Relaxed structures from a DFT study of P at the Σ3 (112)[1-10] symmetric tilt grain boundary (coherent twin) in bcc Mo

They can include metastable forms and reference structures, such as a clean host or a free molecule. Learned potentials proposed many of the starting structures, and made any amorphous part.

A bicrystal and its third vector (Mo119P), relaxed in r2SCAN:
120
Lattice="8.9117 0 0 4.4559 8.186 0.0063 -0.0001 0.0199 25.8263" pbc="T T T"
Mo 2.229 0.475 -0.001
Mo 6.68 0.475 -0.001
Mo 4.454 2.269 1.359
Mo 8.91 2.27 1.365
Mo 4.454 4.998 1.363
Mo 8.91 5.003 1.364
Mo 4.454 7.729 1.356
Mo 8.91 7.724 1.363
Mo 2.225 1.375 2.613
Mo 6.684 1.375 2.613
Mo 6.682 4.102 2.61
Mo 11.139 4.102 2.61
Mo 6.681 6.833 2.612
Mo 11.139 6.833 2.612
Mo 4.455 0.45 3.898
Mo 8.91 0.446 3.901
Mo 4.454 3.178 3.898
Mo 8.91 3.178 3.898
Mo 4.455 5.905 3.897
Mo 8.91 5.9 3.901
Mo 2.224 2.271 5.176
Mo 6.685 2.271 5.176
Mo 6.684 5.002 5.181
Mo 11.137 5.002 5.181
Mo 6.682 7.726 5.177
Mo 11.138 7.726 5.177
Mo 4.454 1.367 6.469
Mo 8.91 1.365 6.459
Mo 4.454 4.091 6.47
Mo 8.91 4.088 6.485
Mo 4.454 6.825 6.463
Mo 8.91 6.825 6.468
Mo 2.236 0.462 7.76
Mo 6.673 0.462 7.76
Mo 2.225 3.188 7.758
Mo 6.684 3.188 7.758
Mo 6.682 5.915 7.757
Mo 11.138 5.915 7.757
Mo 4.454 2.284 9.035
Mo 8.91 2.273 9.049
Mo 4.454 5.003 9.028
Mo 4.454 7.74 9.034
Mo 8.91 7.737 9.035
Mo 8.91 5.028 9.051
Mo 2.22 1.35 10.324
Mo 6.688 1.35 10.324
Mo 2.222 4.08 10.321
Mo 6.687 4.08 10.321
Mo 6.668 6.811 10.327
Mo 11.152 6.811 10.327
P 8.91 0.464 11.439
Mo 4.454 3.214 11.548
Mo 4.454 5.925 11.547
Mo 4.454 0.446 11.554
Mo 8.91 3.139 11.573
Mo 8.91 5.899 11.568
Mo 2.268 2.291 12.916
Mo 6.64 2.292 12.916
Mo 6.681 5.008 12.919
Mo 11.139 5.008 12.919
Mo 6.66 7.738 12.895
Mo 11.16 7.738 12.894
Mo 8.91 0.506 14.113
Mo 4.454 0.483 14.26
Mo 4.454 3.206 14.261
Mo 8.91 3.257 14.265
Mo 4.454 5.928 14.287
Mo 8.91 5.986 14.266
Mo 2.216 1.397 15.508
Mo 6.692 1.397 15.508
Mo 6.687 4.128 15.521
Mo 11.132 4.127 15.521
Mo 6.67 6.86 15.498
Mo 11.149 6.86 15.498
Mo 4.454 2.314 16.784
Mo 8.91 2.303 16.763
Mo 4.454 5.045 16.8
Mo 8.91 5.059 16.794
Mo 4.454 7.78 16.762
Mo 8.91 7.782 16.79
Mo 2.224 0.502 18.063
Mo 6.683 0.502 18.063
Mo 2.22 3.23 18.07
Mo 6.687 3.231 18.07
Mo 6.678 5.962 18.07
Mo 11.141 5.962 18.07
Mo 4.454 1.407 19.361
Mo 8.91 1.403 19.356
Mo 4.454 4.132 19.359
Mo 8.91 4.131 19.353
Mo 4.454 6.865 19.359
Mo 8.91 6.866 19.361
Mo 2.223 2.312 20.65
Mo 6.685 2.312 20.65
Mo 6.683 5.044 20.652
Mo 11.136 5.044 20.652
Mo 6.681 7.769 20.65
Mo 11.138 7.769 20.65
Mo 4.454 0.493 21.929
Mo 8.91 0.49 21.927
Mo 4.454 3.221 21.93
Mo 8.91 3.219 21.929
Mo 4.454 5.947 21.928
Mo 8.91 5.945 21.929
Mo 2.226 1.418 23.214
Mo 6.682 1.418 23.214
Mo 6.681 4.146 23.214
Mo 11.139 4.146 23.214
Mo 6.683 6.877 23.216
Mo 11.137 6.877 23.216
Mo 4.454 2.318 24.465
Mo 8.91 2.315 24.463
Mo 4.454 5.046 24.465
Mo 8.91 5.047 24.466
Mo 4.454 7.773 24.465
Mo 8.91 7.772 24.465
Mo 2.224 3.225 25.826
Mo 6.685 3.225 25.826
Mo 6.681 5.949 25.825
Mo 11.139 5.949 25.825
